Relaxed structures from a DFT study of interstitial S at the prismatic ⟨a⟩ edge dislocation in Ru (P63/mmc)

They can include metastable forms and reference structures, such as a clean host or a free molecule. Learned potentials proposed many of the starting structures, and made any amorphous part.

The host after the guest has left (Ru648), relaxed in PBEsol with the first 416 atoms held:
648
Lattice="36.5623 0 0 1.2785 27.9945 0 0 0 8.4954" pbc="T T T"
Ru 33.139 1.44 0.001
Ru 16.396 1.511 0.001
Ru 13.59 1.647 0.001
Ru 35.95 1.571 0.001
Ru 2.203 1.706 0.001
Ru 5.069 1.844 0.001
Ru 10.767 1.772 0.001
Ru 7.897 1.909 0.001
Ru 17.89 3.741 0.001
Ru 31.65 3.666 0.001
Ru 34.426 3.784 0.001
Ru 0.657 3.914 0.001
Ru 15.121 3.865 0.001
Ru 12.313 3.998 0.001
Ru 3.474 4.056 0.001
Ru 9.509 4.143 0.001
Ru 6.395 4.243 0.001
Ru 22.066 5.915 0.001
Ru 24.777 5.869 0.001
Ru 27.488 5.876 0.001
Ru 30.207 5.932 0.001
Ru 19.352 6 0.001
Ru 32.933 6.026 0.001
Ru 16.627 6.112 0.001
Ru 35.669 6.143 0.001
Ru 13.882 6.231 0.001
Ru 1.887 6.271 0.001
Ru 4.671 6.44 0
Ru 8.126 6.424 0.002
Ru 11.076 6.373 0.001
Ru 23.445 8.224 0.001
Ru 26.122 8.202 0.002
Ru 28.802 8.229 0.001
Ru 20.774 8.295 0.001
Ru 31.477 8.304 0.001
Ru 18.115 8.397 0.001
Ru 34.137 8.417 0.001
Ru 15.479 8.521 0.001
Ru 36.764 8.554 0.001
Ru 2.775 8.739 0.001
Ru 12.884 8.674 0.001
Ru 5.314 8.927 0
Ru 10.343 8.872 0.001
Ru 7.816 8.973 0
Ru 24.787 10.545 0.002
Ru 27.44 10.544 0.001
Ru 22.142 10.601 0.001
Ru 30.089 10.6 0.002
Ru 19.509 10.702 0.001
Ru 32.725 10.705 0.001
Ru 16.89 10.828 0.001
Ru 35.343 10.842 0.001
Ru 1.378 11.002 0.001
Ru 14.286 10.968 0.001
Ru 11.699 11.111 0
Ru 3.963 11.15 0
Ru 9.12 11.232 0
Ru 6.54 11.268 0
Ru 18.256 13.143 0.001
Ru 33.964 13.14 0.001
Ru 15.657 13.281 0.001
Ru 36.562 13.297 0.001
Ru 2.6 13.446 0.001
Ru 13.059 13.422 0.001
Ru 10.453 13.534 0
Ru 5.211 13.555 0
Ru 7.834 13.588 0
Ru 17.01 15.596 0.001
Ru 35.2 15.591 0.001
Ru 1.245 15.732 0.001
Ru 14.404 15.726 0.001
Ru 3.868 15.844 0.001
Ru 11.784 15.834 0.001
Ru 6.508 15.903 0
Ru 9.151 15.898 0
Ru 15.769 18.034 0.001
Ru 36.43 18.025 0.001
Ru 2.503 18.141 0.001
Ru 13.133 18.141 0.001
Ru 5.159 18.216 0.001
Ru 7.822 18.243 0
Ru 10.483 18.217 0.001
Ru 1.092 20.422 0.001
Ru 14.523 20.439 0.001
Ru 3.776 20.514 0.001
Ru 11.845 20.524 0.001
Ru 6.469 20.566 0.001
Ru 9.158 20.57 0.001
Ru 2.343 22.786 0.001
Ru 13.249 22.813 0.001
Ru 5.077 22.868 0.001
Ru 7.804 22.904 0.001
Ru 10.526 22.884 0.001
Ru 37.432 25.022 0.001
Ru 3.651 25.136 0.001
Ru 14.694 25.067 0.001
Ru 6.417 25.216 0.001
Ru 9.171 25.229 0.001
Ru 11.925 25.176 0.001
Ru 35.924 27.229 0.001
Ru 16.175 27.292 0.001
Ru 2.173 27.36 0.001
Ru 13.38 27.418 0.001
Ru 4.981 27.483 0.001
Ru 10.567 27.534 0.001
Ru 7.786 27.562 0.001
Ru 14.957 0.839 2.125
Ru 34.579 0.771 2.125
Ru 0.827 0.902 2.125
Ru 3.659 1.037 2.125
Ru 12.157 0.965 2.125
Ru 6.496 1.134 2.125
Ru 9.307 1.102 2.125
Ru 19.245 2.928 2.125
Ru 16.472 3.05 2.125
Ru 33.07 2.978 2.125
Ru 35.86 3.106 2.125
Ru 2.108 3.243 2.125
Ru 13.678 3.187 2.125
Ru 10.872 3.315 2.124
Ru 4.968 3.399 2.125
Ru 7.934 3.515 2.124
Ru 23.413 5.112 2.125
Ru 26.134 5.093 2.125
Ru 28.861 5.13 2.125
Ru 20.689 5.183 2.125
Ru 31.595 5.213 2.125
Ru 17.957 5.288 2.125
Ru 34.339 5.323 2.125
Ru 0.541 5.446 2.125
Ru 15.217 5.404 2.125
Ru 12.43 5.527 2.125
Ru 3.346 5.568 2.125
Ru 6.318 5.638 2.125
Ru 9.603 5.611 2.124
Ru 24.779 7.427 2.125
Ru 27.469 7.432 2.125
Ru 22.092 7.472 2.125
Ru 30.161 7.484 2.125
Ru 19.414 7.556 2.125
Ru 32.845 7.577 2.125
Ru 16.748 7.666 2.125
Ru 35.508 7.695 2.125
Ru 1.57 7.84 2.125
Ru 14.112 7.795 2.125
Ru 4.108 8.04 2.125
Ru 6.596 8.019 2.122
Ru 11.534 7.96 2.124
Ru 9.025 8.075 2.125
Ru 23.453 9.779 2.125
Ru 26.115 9.755 2.125
Ru 28.778 9.782 2.125
Ru 20.803 9.855 2.125
Ru 31.433 9.858 2.125
Ru 18.169 9.961 2.125
Ru 34.069 9.974 2.125
Ru 15.552 10.085 2.125
Ru 36.681 10.11 2.125
Ru 12.957 10.219 2.124
Ru 2.706 10.267 2.124
Ru 5.28 10.43 2.124
Ru 10.38 10.374 2.124
Ru 7.823 10.495 2.124
Ru 19.533 12.269 2.125
Ru 32.691 12.267 2.125
Ru 16.926 12.399 2.125
Ru 35.298 12.409 2.125
Ru 14.328 12.541 2.125
Ru 1.331 12.571 2.125
Ru 3.927 12.704 2.124
Ru 11.735 12.678 2.124
Ru 6.529 12.803 2.124
Ru 9.135 12.777 2.124
Ru 15.679 14.852 2.125
Ru 36.534 14.86 2.125
Ru 2.579 14.997 2.124
Ru 13.073 14.981 2.124
Ru 5.198 15.096 2.124
Ru 7.83 15.126 2.124
Ru 10.457 15.081 2.124
Ru 1.212 17.295 2.125
Ru 14.427 17.294 2.125
Ru 3.847 17.399 2.124
Ru 11.796 17.395 2.124
Ru 6.497 17.454 2.124
Ru 9.149 17.451 2.124
Ru 2.46 19.695 2.125
Ru 13.163 19.7 2.124
Ru 5.136 19.769 2.124
Ru 7.815 19.795 2.124
Ru 10.493 19.772 2.124
Ru 1.005 21.973 2.125
Ru 14.585 21.995 2.125
Ru 3.73 22.066 2.125
Ru 6.45 22.121 2.124
Ru 9.16 22.127 2.124
Ru 11.872 22.081 2.124
Ru 2.289 24.333 2.125
Ru 5.052 24.422 2.124
Ru 10.537 24.442 2.125
Ru 13.284 24.367 2.125
Ru 7.796 24.463 2.124
Ru 14.748 26.611 2.125
Ru 37.363 26.559 2.125
Ru 3.606 26.682 2.125
Ru 11.949 26.733 2.125
Ru 6.4 26.777 2.125
Ru 9.174 26.795 2.124
Ru 33.139 1.44 4.249
Ru 16.396 1.511 4.249
Ru 13.59 1.647 4.249
Ru 35.95 1.571 4.249
Ru 2.203 1.706 4.249
Ru 5.069 1.844 4.248
Ru 10.767 1.772 4.249
Ru 7.897 1.909 4.248
Ru 17.89 3.741 4.249
Ru 31.65 3.666 4.249
Ru 34.426 3.784 4.249
Ru 0.657 3.914 4.249
Ru 15.121 3.864 4.249
Ru 12.313 3.998 4.249
Ru 3.474 4.056 4.248
Ru 9.509 4.143 4.249
Ru 6.395 4.243 4.249
Ru 22.066 5.915 4.249
Ru 24.777 5.869 4.249
Ru 27.488 5.876 4.249
Ru 30.207 5.932 4.249
Ru 19.352 6 4.249
Ru 32.933 6.026 4.249
Ru 16.627 6.112 4.249
Ru 35.669 6.143 4.249
Ru 13.882 6.231 4.248
Ru 1.887 6.271 4.248
Ru 4.671 6.439 4.248
Ru 8.126 6.424 4.25
Ru 11.076 6.373 4.249
Ru 23.445 8.224 4.249
Ru 26.122 8.202 4.249
Ru 28.802 8.229 4.249
Ru 20.774 8.295 4.249
Ru 31.477 8.304 4.249
Ru 18.115 8.397 4.249
Ru 34.137 8.417 4.249
Ru 15.479 8.521 4.249
Ru 36.764 8.554 4.249
Ru 2.775 8.739 4.248
Ru 12.884 8.674 4.248
Ru 5.314 8.927 4.248
Ru 10.343 8.872 4.249
Ru 7.816 8.973 4.247
Ru 24.787 10.545 4.249
Ru 27.44 10.544 4.249
Ru 22.142 10.601 4.249
Ru 30.089 10.6 4.249
Ru 19.509 10.702 4.249
Ru 32.725 10.705 4.249
Ru 16.89 10.828 4.249
Ru 35.343 10.842 4.249
Ru 1.378 11.002 4.248
Ru 14.286 10.968 4.249
Ru 11.699 11.111 4.248
Ru 3.963 11.15 4.248
Ru 9.12 11.232 4.248
Ru 6.54 11.268 4.248
Ru 18.256 13.143 4.249
Ru 33.964 13.14 4.249
Ru 15.657 13.281 4.249
Ru 36.562 13.297 4.249
Ru 2.6 13.446 4.248
Ru 13.059 13.422 4.248
Ru 10.453 13.534 4.248
Ru 5.211 13.555 4.248
Ru 7.834 13.588 4.248
Ru 17.01 15.596 4.249
Ru 35.2 15.591 4.249
Ru 1.245 15.732 4.248
Ru 14.404 15.726 4.248
Ru 3.868 15.844 4.248
Ru 11.784 15.834 4.248
Ru 6.508 15.903 4.248
Ru 9.151 15.898 4.248
Ru 15.769 18.034 4.249
Ru 36.43 18.025 4.249
Ru 2.503 18.141 4.248
Ru 13.133 18.141 4.248
Ru 5.159 18.216 4.248
Ru 7.822 18.243 4.248
Ru 10.483 18.217 4.248
Ru 1.092 20.422 4.249
Ru 14.523 20.439 4.248
Ru 3.776 20.514 4.248
Ru 11.845 20.524 4.248
Ru 6.469 20.566 4.248
Ru 9.158 20.57 4.248
Ru 2.343 22.786 4.249
Ru 13.249 22.813 4.248
Ru 5.077 22.868 4.248
Ru 7.804 22.904 4.248
Ru 10.526 22.884 4.248
Ru 37.432 25.022 4.249
Ru 3.651 25.136 4.249
Ru 14.694 25.067 4.249
Ru 6.417 25.216 4.248
Ru 9.171 25.229 4.248
Ru 11.925 25.176 4.248
Ru 35.924 27.229 4.249
Ru 16.175 27.292 4.249
Ru 2.173 27.36 4.249
Ru 13.38 27.418 4.249
Ru 4.981 27.483 4.249
Ru 10.567 27.534 4.248
Ru 7.786 27.562 4.248
Ru 14.957 0.839 6.372
Ru 34.579 0.771 6.373
Ru 0.827 0.902 6.372
Ru 3.659 1.037 6.372
Ru 12.157 0.965 6.373
Ru 6.496 1.134 6.372
Ru 9.307 1.102 6.372
Ru 19.245 2.928 6.373
Ru 16.472 3.05 6.373
Ru 33.07 2.978 6.373
Ru 35.86 3.106 6.372
Ru 2.108 3.243 6.372
Ru 13.678 3.187 6.373
Ru 10.872 3.315 6.372
Ru 4.968 3.399 6.372
Ru 7.934 3.515 6.372
Ru 23.413 5.112 6.373
Ru 26.134 5.093 6.373
Ru 28.861 5.13 6.373
Ru 20.689 5.183 6.373
Ru 31.595 5.213 6.373
Ru 17.957 5.288 6.373
Ru 34.339 5.323 6.372
Ru 0.541 5.446 6.372
Ru 15.217 5.404 6.373
Ru 12.43 5.527 6.373
Ru 3.346 5.568 6.373
Ru 6.318 5.638 6.373
Ru 9.602 5.611 6.372
Ru 24.779 7.427 6.373
Ru 27.469 7.432 6.373
Ru 22.092 7.472 6.373
Ru 30.161 7.484 6.373
Ru 19.414 7.556 6.373
Ru 32.845 7.577 6.372
Ru 16.748 7.666 6.373
Ru 35.508 7.695 6.373
Ru 1.57 7.84 6.373
Ru 14.112 7.795 6.372
Ru 4.108 8.04 6.372
Ru 6.596 8.019 6.37
Ru 11.534 7.96 6.372
Ru 9.025 8.075 6.372
Ru 23.453 9.779 6.373
Ru 26.115 9.755 6.373
Ru 28.778 9.782 6.373
Ru 20.803 9.855 6.373
Ru 31.433 9.858 6.373
Ru 18.169 9.961 6.373
Ru 34.069 9.974 6.373
Ru 15.552 10.085 6.372
Ru 36.681 10.11 6.372
Ru 12.957 10.219 6.372
Ru 2.706 10.267 6.372
Ru 5.28 10.43 6.371
Ru 10.38 10.374 6.372
Ru 7.823 10.495 6.371
Ru 19.533 12.269 6.373
Ru 32.691 12.267 6.373
Ru 16.926 12.399 6.372
Ru 35.298 12.409 6.372
Ru 14.328 12.541 6.372
Ru 1.331 12.571 6.372
Ru 3.927 12.704 6.372
Ru 11.735 12.678 6.372
Ru 6.529 12.803 6.371
Ru 9.135 12.777 6.371
Ru 15.679 14.852 6.372
Ru 36.534 14.86 6.372
Ru 2.579 14.997 6.372
Ru 13.073 14.981 6.372
Ru 5.198 15.096 6.371
Ru 7.83 15.126 6.372
Ru 10.457 15.081 6.371
Ru 1.212 17.295 6.372
Ru 14.427 17.294 6.372
Ru 3.847 17.399 6.372
Ru 11.796 17.395 6.372
Ru 6.497 17.454 6.372
Ru 9.149 17.451 6.372
Ru 2.46 19.695 6.372
Ru 13.163 19.7 6.372
Ru 5.136 19.769 6.372
Ru 7.815 19.795 6.372
Ru 10.493 19.772 6.372
Ru 1.005 21.973 6.372
Ru 14.585 21.995 6.372
Ru 3.73 22.066 6.372
Ru 6.45 22.121 6.372
Ru 9.16 22.127 6.372
Ru 11.872 22.081 6.372
Ru 2.289 24.333 6.372
Ru 5.052 24.422 6.372
Ru 10.537 24.442 6.372
Ru 13.284 24.367 6.372
Ru 7.796 24.463 6.372
Ru 14.748 26.611 6.372
Ru 37.363 26.559 6.372
Ru 3.606 26.682 6.372
Ru 11.949 26.733 6.372
Ru 6.4 26.777 6.372
Ru 9.174 26.795 6.372
Ru 24.765 1.202 0.002
Ru 27.54 1.221 0.001
Ru 21.989 1.262 0.001
Ru 30.334 1.317 0.001
Ru 19.19 1.385 0.001
Ru 26.142 3.534 0.002
Ru 20.654 3.629 0.001
Ru 23.401 3.553 0.001
Ru 28.888 3.576 0.001
Ru 23.479 12.915 0.002
Ru 26.106 12.871 0.001
Ru 28.739 12.902 0.002
Ru 20.864 13.015 0.001
Ru 31.357 13.002 0.001
Ru 24.801 15.219 0.001
Ru 27.407 15.195 0.001
Ru 22.201 15.317 0.001
Ru 30.01 15.295 0.001
Ru 32.605 15.429 0.001
Ru 19.609 15.453 0.001
Ru 26.113 17.501 0.002
Ru 23.556 17.621 0.001
Ru 28.656 17.571 0.002
Ru 31.23 17.733 0.002
Ru 20.979 17.775 0.001
Ru 18.385 17.91 0.001
Ru 33.817 17.889 0.001
Ru 24.909 19.922 -0.001
Ru 22.401 20.034 0.002
Ru 27.337 19.978 0.003
Ru 29.827 19.96 0
Ru 19.825 20.2 0.001
Ru 32.366 20.159 0.001
Ru 17.189 20.329 0.001
Ru 34.991 20.304 0.001
Ru 24.334 22.386 0.002
Ru 27.631 22.36 0.001
Ru 30.593 22.431 0.001
Ru 21.509 22.468 0.001
Ru 18.722 22.591 0.001
Ru 33.398 22.553 0.002
Ru 15.981 22.707 0.001
Ru 36.162 22.676 0.001
Ru 26.007 24.479 0.002
Ru 28.974 24.602 0.002
Ru 23.067 24.681 0.001
Ru 20.26 24.808 0.001
Ru 31.831 24.756 0.002
Ru 17.467 24.945 0.001
Ru 34.643 24.893 0.001
Ru 24.632 26.893 0.002
Ru 27.443 26.863 0.002
Ru 21.782 27.03 0.001
Ru 30.281 26.962 0.002
Ru 33.113 27.097 0.001
Ru 18.982 27.156 0.001
Ru 26.153 0.435 2.125
Ru 23.372 0.462 2.125
Ru 28.958 0.516 2.125
Ru 20.56 0.578 2.125
Ru 31.766 0.639 2.125
Ru 17.763 0.703 2.125
Ru 22.015 2.82 2.125
Ru 24.768 2.768 2.125
Ru 27.522 2.782 2.125
Ru 30.288 2.863 2.125
Ru 24.786 12.099 2.125
Ru 27.43 12.095 2.125
Ru 22.152 12.162 2.125
Ru 30.069 12.155 2.125
Ru 26.103 14.409 2.125
Ru 28.726 14.444 2.125
Ru 23.483 14.461 2.125
Ru 20.877 14.573 2.125
Ru 31.336 14.553 2.125
Ru 18.279 14.714 2.125
Ru 33.936 14.702 2.125
Ru 27.396 16.73 2.125
Ru 24.816 16.764 2.125
Ru 29.973 16.849 2.125
Ru 22.238 16.884 2.125
Ru 19.65 17.027 2.125
Ru 32.558 16.997 2.125
Ru 17.047 17.167 2.125
Ru 35.156 17.157 2.125
Ru 26.118 19.024 2.127
Ru 23.592 19.122 2.125
Ru 28.622 19.071 2.125
Ru 21.052 19.32 2.125
Ru 31.161 19.261 2.125
Ru 33.735 19.445 2.125
Ru 18.458 19.473 2.125
Ru 15.822 19.598 2.125
Ru 36.362 19.582 2.125
Ru 22.863 21.621 2.126
Ru 25.82 21.575 2.112
Ru 29.27 21.558 2.127
Ru 32.053 21.728 2.125
Ru 20.056 21.764 2.125
Ru 17.311 21.883 2.125
Ru 34.832 21.856 2.125
Ru 27.549 23.755 2.125
Ru 24.43 23.851 2.125
Ru 30.466 23.943 2.126
Ru 21.627 23.997 2.125
Ru 18.818 24.13 2.125
Ru 33.283 24.086 2.125
Ru 36.075 24.215 2.125
Ru 16.049 24.254 2.125
Ru 26.042 26.086 2.125
Ru 23.173 26.223 2.125
Ru 28.871 26.154 2.126
Ru 20.349 26.347 2.125
Ru 31.737 26.293 2.125
Ru 34.552 26.428 2.125
Ru 17.543 26.484 2.125
Ru 24.765 1.202 4.249
Ru 27.54 1.221 4.249
Ru 21.989 1.262 4.249
Ru 30.334 1.316 4.249
Ru 19.19 1.385 4.249
Ru 26.142 3.534 4.249
Ru 20.654 3.629 4.249
Ru 23.401 3.554 4.249
Ru 28.888 3.576 4.249
Ru 23.479 12.915 4.249
Ru 26.106 12.871 4.249
Ru 28.739 12.902 4.249
Ru 20.863 13.015 4.249
Ru 31.357 13.002 4.249
Ru 24.801 15.219 4.249
Ru 27.407 15.195 4.249
Ru 22.201 15.317 4.249
Ru 30.01 15.295 4.249
Ru 32.605 15.429 4.249
Ru 19.609 15.453 4.249
Ru 26.113 17.502 4.249
Ru 23.556 17.62 4.249
Ru 28.656 17.569 4.25
Ru 31.23 17.733 4.249
Ru 20.979 17.775 4.249
Ru 18.385 17.91 4.249
Ru 33.817 17.889 4.249
Ru 22.401 20.033 4.249
Ru 27.339 19.978 4.248
Ru 29.828 19.96 4.25
Ru 19.824 20.199 4.249
Ru 32.367 20.159 4.249
Ru 17.189 20.329 4.249
Ru 34.991 20.304 4.249
Ru 24.342 22.386 4.249
Ru 27.621 22.358 4.25
Ru 30.595 22.43 4.249
Ru 21.509 22.469 4.249
Ru 18.722 22.591 4.249
Ru 33.398 22.553 4.249
Ru 15.981 22.707 4.249
Ru 36.162 22.676 4.249
Ru 28.972 24.599 4.249
Ru 23.068 24.68 4.249
Ru 20.26 24.808 4.249
Ru 31.832 24.756 4.249
Ru 17.467 24.945 4.249
Ru 34.642 24.893 4.249
Ru 24.632 26.893 4.249
Ru 27.443 26.863 4.249
Ru 21.783 27.029 4.249
Ru 30.281 26.962 4.249
Ru 33.113 27.097 4.249
Ru 18.982 27.156 4.249
Ru 24.909 19.925 4.25
Ru 26.006 24.482 4.25
Ru 26.153 0.435 6.373
Ru 23.372 0.462 6.373
Ru 28.959 0.516 6.373
Ru 20.56 0.578 6.373
Ru 31.766 0.639 6.373
Ru 17.763 0.703 6.373
Ru 22.014 2.82 6.373
Ru 24.768 2.768 6.373
Ru 27.522 2.782 6.373
Ru 30.288 2.863 6.373
Ru 24.786 12.099 6.373
Ru 27.43 12.095 6.373
Ru 22.152 12.162 6.373
Ru 30.068 12.155 6.373
Ru 26.103 14.409 6.373
Ru 28.726 14.444 6.373
Ru 23.483 14.461 6.373
Ru 20.877 14.573 6.373
Ru 31.336 14.553 6.373
Ru 18.279 14.714 6.373
Ru 33.936 14.702 6.373
Ru 27.396 16.73 6.373
Ru 24.816 16.764 6.372
Ru 29.973 16.85 6.373
Ru 22.238 16.884 6.373
Ru 19.65 17.027 6.373
Ru 32.558 16.997 6.373
Ru 17.047 17.167 6.373
Ru 35.156 17.157 6.373
Ru 26.119 19.024 6.372
Ru 23.592 19.122 6.372
Ru 28.621 19.072 6.372
Ru 21.052 19.32 6.373
Ru 31.161 19.261 6.373
Ru 33.734 19.445 6.373
Ru 18.458 19.473 6.373
Ru 15.822 19.598 6.372
Ru 36.362 19.582 6.373
Ru 22.864 21.62 6.372
Ru 25.823 21.577 6.383
Ru 29.269 21.56 6.373
Ru 32.053 21.728 6.373
Ru 20.057 21.764 6.373
Ru 17.311 21.883 6.373
Ru 34.832 21.856 6.373
Ru 27.549 23.756 6.373
Ru 24.43 23.851 6.372
Ru 30.466 23.943 6.373
Ru 21.627 23.997 6.372
Ru 18.818 24.13 6.372
Ru 33.283 24.086 6.373
Ru 36.075 24.215 6.373
Ru 16.049 24.254 6.372
Ru 26.042 26.087 6.373
Ru 23.174 26.223 6.372
Ru 28.871 26.155 6.373
Ru 20.349 26.347 6.372
Ru 31.736 26.293 6.373
Ru 34.552 26.428 6.373
Ru 17.543 26.484 6.373

The defect in the perfect supercell (Ru256S), relaxed in PBEsol with the first 40 atoms held:
257
Lattice="21.528 0 0 10.764 18.6438 0 0 0 8.4954" pbc="T T T"
Ru 6.726 3.883 0
Ru 10.762 6.214 0
Ru 24.217 6.214 0
Ru 14.799 8.544 0
Ru 17.49 8.544 0
Ru 20.181 8.544 0
Ru 16.144 10.874 0
Ru 18.835 10.874 0
Ru 17.49 13.205 0
Ru 17.49 17.866 0
Ru 6.729 0.778 2.124
Ru 5.384 3.108 2.124
Ru 8.075 3.108 2.124
Ru 4.038 5.439 2.124
Ru 6.729 5.439 2.124
Ru 9.42 5.439 2.124
Ru 13.457 7.769 2.124
Ru 21.53 7.769 2.124
Ru 17.493 10.1 2.124
Ru 17.493 14.761 2.124
Ru 6.726 3.883 4.248
Ru 10.762 6.214 4.248
Ru 24.217 6.214 4.248
Ru 14.799 8.544 4.248
Ru 17.49 8.544 4.248
Ru 20.181 8.544 4.248
Ru 16.144 10.874 4.248
Ru 18.835 10.874 4.248
Ru 17.49 13.205 4.248
Ru 17.49 17.866 4.248
Ru 6.729 0.778 6.372
Ru 5.384 3.108 6.372
Ru 8.075 3.108 6.372
Ru 4.038 5.439 6.372
Ru 6.729 5.439 6.372
Ru 9.42 5.439 6.372
Ru 13.457 7.769 6.372
Ru 21.53 7.769 6.372
Ru 17.493 10.1 6.372
Ru 17.493 14.761 6.372
Ru 2.697 1.557 0.001
Ru 5.383 1.554 0
Ru 8.068 1.554 0
Ru 10.754 1.557 0.001
Ru 13.442 1.569 0.001
Ru 16.123 1.611 -0.001
Ru 18.855 1.614 0
Ru 21.538 1.569 0
Ru 4.038 3.885 0
Ru 9.414 3.885 0
Ru 12.101 3.891 0
Ru 22.879 3.891 -0.001
Ru 5.38 6.21 0
Ru 8.071 6.21 0
Ru 6.726 8.534 0.001
Ru 9.42 8.534 0
Ru 22.868 8.538 0
Ru 25.56 8.533 0
Ru 8.08 10.856 0.002
Ru 21.518 10.868 -0.001
Ru 24.199 10.85 -0.001
Ru 26.901 10.856 0.001
Ru 9.457 13.157 0
Ru 20.171 13.201 -0.001
Ru 25.521 13.156 0.001
Ru 10.825 15.521 0
Ru 18.828 15.536 0
Ru 21.496 15.531 -0.001
Ru 24.154 15.523 0.001
Ru 12.128 17.868 0
Ru 14.809 17.869 -0.001
Ru 20.17 17.869 0
Ru 22.852 17.868 0.001
S 28.251 16.311 0.864
Ru 1.36 0.785 2.125
Ru 4.043 0.78 2.123
Ru 9.415 0.78 2.124
Ru 12.098 0.785 2.126
Ru 14.782 0.789 2.124
Ru 17.492 0.845 2.147
Ru 20.204 0.789 2.123
Ru 2.698 3.112 2.123
Ru 10.761 3.112 2.124
Ru 13.447 3.124 2.124
Ru 16.138 3.134 2.124
Ru 18.848 3.134 2.125
Ru 21.54 3.125 2.123
Ru 12.107 5.442 2.125
Ru 22.879 5.442 2.124
Ru 14.797 5.451 2.124
Ru 17.493 5.451 2.123
Ru 20.189 5.452 2.124
Ru 5.383 7.763 2.124
Ru 8.076 7.763 2.124
Ru 10.767 7.764 2.125
Ru 16.148 7.774 2.124
Ru 18.839 7.774 2.124
Ru 24.22 7.765 2.125
Ru 6.729 10.084 2.126
Ru 9.429 10.083 2.124
Ru 12.12 10.089 2.124
Ru 14.806 10.098 2.124
Ru 20.18 10.097 2.124
Ru 22.866 10.089 2.125
Ru 25.558 10.082 2.125
Ru 8.075 12.407 2.124
Ru 10.783 12.409 2.125
Ru 13.468 12.424 2.123
Ru 16.152 12.428 2.124
Ru 18.835 12.428 2.124
Ru 21.519 12.424 2.123
Ru 24.203 12.408 2.126
Ru 26.914 12.407 2.123
Ru 9.477 14.726 2.147
Ru 25.509 14.727 2.149
Ru 12.138 14.756 2.125
Ru 14.816 14.758 2.124
Ru 20.171 14.758 2.124
Ru 22.848 14.756 2.126
Ru 10.785 17.102 2.123
Ru 13.476 17.092 2.123
Ru 16.152 17.093 2.124
Ru 18.834 17.093 2.125
Ru 21.51 17.092 2.125
Ru 24.202 17.104 2.123
Ru 28.258 14.611 2.21
Ru 26.783 17.166 2.21
Ru 29.731 17.165 2.204
Ru 2.697 1.557 4.248
Ru 5.382 1.554 4.248
Ru 8.068 1.554 4.248
Ru 10.754 1.558 4.248
Ru 13.44 1.565 4.249
Ru 16.125 1.58 4.246
Ru 18.854 1.58 4.243
Ru 21.539 1.565 4.249
Ru 4.037 3.884 4.248
Ru 9.414 3.884 4.248
Ru 12.1 3.889 4.248
Ru 14.791 3.897 4.246
Ru 17.489 3.899 4.244
Ru 20.188 3.897 4.245
Ru 22.879 3.889 4.248
Ru 5.38 6.21 4.248
Ru 8.07 6.21 4.248
Ru 13.45 6.218 4.247
Ru 16.143 6.221 4.246
Ru 18.836 6.221 4.246
Ru 21.53 6.218 4.247
Ru 6.726 8.534 4.248
Ru 9.418 8.535 4.248
Ru 12.11 8.539 4.247
Ru 22.869 8.539 4.248
Ru 25.56 8.534 4.249
Ru 8.076 10.857 4.249
Ru 10.771 10.861 4.246
Ru 13.459 10.87 4.246
Ru 21.52 10.87 4.246
Ru 24.209 10.861 4.245
Ru 26.903 10.857 4.249
Ru 9.431 13.175 4.247
Ru 12.121 13.197 4.244
Ru 14.806 13.202 4.246
Ru 20.173 13.202 4.246
Ru 22.858 13.197 4.244
Ru 25.549 13.173 4.245
Ru 10.795 15.538 4.244
Ru 13.469 15.535 4.245
Ru 16.15 15.536 4.247
Ru 18.829 15.536 4.248
Ru 21.51 15.535 4.245
Ru 24.183 15.539 4.245
Ru 12.125 17.87 4.249
Ru 14.807 17.869 4.248
Ru 20.171 17.869 4.249
Ru 22.854 17.87 4.249
Ru 28.253 13.164 4.305
Ru 26.887 15.523 4.274
Ru 29.62 15.524 4.274
Ru 25.527 17.886 4.305
Ru 28.255 17.89 4.274
Ru 30.978 17.885 4.303
Ru 17.494 0.846 6.307
Ru 9.48 14.727 6.307
Ru 25.509 14.727 6.305
Ru 1.357 0.783 6.374
Ru 4.043 0.78 6.372
Ru 9.415 0.78 6.372
Ru 12.102 0.784 6.374
Ru 14.787 0.801 6.369
Ru 20.199 0.802 6.37
Ru 2.697 3.112 6.372
Ru 10.761 3.111 6.373
Ru 13.449 3.121 6.371
Ru 16.14 3.136 6.363
Ru 18.847 3.136 6.363
Ru 21.537 3.121 6.372
Ru 12.108 5.442 6.371
Ru 22.878 5.442 6.371
Ru 14.798 5.452 6.369
Ru 17.493 5.454 6.369
Ru 20.189 5.452 6.369
Ru 5.383 7.764 6.372
Ru 8.075 7.764 6.373
Ru 10.767 7.765 6.371
Ru 16.148 7.773 6.371
Ru 18.839 7.774 6.371
Ru 24.219 7.766 6.371
Ru 6.73 10.089 6.374
Ru 9.427 10.086 6.372
Ru 12.121 10.09 6.369
Ru 14.806 10.098 6.371
Ru 20.181 10.098 6.371
Ru 22.866 10.09 6.369
Ru 25.559 10.087 6.373
Ru 8.087 12.405 6.369
Ru 10.786 12.409 6.363
Ru 13.47 12.422 6.369
Ru 16.152 12.428 6.371
Ru 18.835 12.428 6.371
Ru 21.517 12.423 6.37
Ru 24.2 12.409 6.364
Ru 26.899 12.406 6.371
Ru 28.257 14.742 6.36
Ru 12.14 14.754 6.363
Ru 14.816 14.758 6.369
Ru 20.171 14.758 6.369
Ru 22.847 14.753 6.363
Ru 10.794 17.092 6.37
Ru 13.472 17.091 6.372
Ru 16.152 17.092 6.371
Ru 18.835 17.092 6.371
Ru 21.515 17.091 6.372
Ru 24.193 17.092 6.37
Ru 26.895 17.1 6.36
Ru 29.62 17.101 6.359
Ru 26.648 15.385 8.396
Ru 29.858 15.389 8.395
Ru 28.256 18.163 8.395
Ru 14.787 3.91 8.494
Ru 17.49 3.909 8.493
Ru 20.192 3.911 8.493
Ru 13.449 6.22 8.494
Ru 16.142 6.224 8.494
Ru 18.837 6.224 8.494
Ru 21.53 6.22 8.494
Ru 12.112 8.537 8.494
Ru 10.78 10.851 8.494
Ru 13.461 10.867 8.494
Ru 28.255 13.147 8.48
Ru 12.131 13.192 8.493
Ru 14.808 13.201 8.494
Ru 22.85 13.192 8.493
Ru 13.483 15.531 8.493
Ru 16.151 15.536 8.495
Ru 25.513 17.896 8.48
Ru 30.994 17.895 8.478
